Relaxed structures: MgI2 on Mo0.5W0.5Te2

In the stack, the two sheets are strained by up to about 3% to share a cell.

The stack (I26Mg13Mo8Te32W8), relaxed in r2SCAN+rVV10:
87
Lattice="14.5845 0 0 -7.2923 12.6306 0 0 0 24.8492" pbc="T T F"
Te 0 2.108 7.033
Te 3.645 2.107 7.039
Te 7.294 2.106 7.039
Te 10.936 2.105 7.04
Te -1.822 5.265 7.038
Te 1.821 5.263 7.042
Te 5.471 5.263 7.038
Te 9.115 5.262 7.041
Te -3.642 8.421 7.035
Te 0 8.419 7.042
Te 3.646 8.419 7.036
Te 7.293 8.418 7.036
Te -5.466 11.58 7.03
Te -1.822 11.578 7.04
Te 1.823 11.578 7.037
Te 5.467 11.576 7.035
Mo 0.002 0.003 8.787
W 3.643 0.001 8.795
Mo 7.298 0.003 8.799
Mo -1.822 3.161 8.796
W 1.816 3.156 8.797
Mo 5.474 3.161 8.799
W 9.111 3.155 8.801
Mo -3.641 6.319 8.798
W -0.005 6.313 8.802
Mo 3.651 6.315 8.799
W 7.29 6.312 8.798
Mo -5.462 9.477 8.789
W -1.824 9.473 8.799
Mo 1.829 9.473 8.799
W 5.466 9.466 8.792
W 3.64 12.626 8.796
Te 7.3 8.422 10.547
Te -5.471 11.583 10.543
Te 5.471 11.571 10.543
Te -0.007 2.102 10.551
Te 3.639 2.108 10.555
Te 7.292 2.106 10.565
Te 10.936 2.099 10.556
Te -1.825 5.263 10.564
Te 1.819 5.261 10.561
Te 5.473 5.264 10.563
Te 9.119 5.265 10.56
Te -3.642 8.429 10.557
Te 0.001 8.421 10.563
Te 3.653 8.416 10.559
Te -1.825 11.584 10.556
Te 1.826 11.573 10.561
I 8.721 0.499 14.459
I 4.801 1.46 14.463
I 0.882 2.441 14.469
I 11.534 3.411 14.461
I 7.598 4.379 14.462
I 3.673 5.354 14.459
I -0.246 6.322 14.457
I -4.179 7.284 14.465
I 6.471 8.266 14.476
I 2.548 9.246 14.464
I -1.373 10.203 14.46
I -5.298 11.174 14.481
I 5.357 12.163 14.476
Mg 0.308 0.18 16.181
Mg 10.957 1.137 16.178
Mg 7.023 2.108 16.173
Mg 3.111 3.087 16.18
Mg -0.818 4.056 16.181
Mg 9.85 5.02 16.178
Mg 5.896 5.994 16.183
Mg 1.998 6.988 16.176
Mg -1.92 7.943 16.175
Mg 8.74 8.899 16.183
Mg 4.808 9.892 16.18
Mg 0.867 10.865 16.173
Mg -3.054 11.82 16.176
I 2.555 0.817 17.882
I 13.21 1.79 17.883
I 9.283 2.759 17.881
I 5.356 3.732 17.885
I 1.431 4.706 17.882
I -2.494 5.677 17.883
I 8.162 6.645 17.882
I 4.234 7.621 17.885
I 0.31 8.592 17.884
I -3.613 9.56 17.885
I 7.043 10.535 17.884
I 3.114 11.505 17.884
I -0.812 12.476 17.883
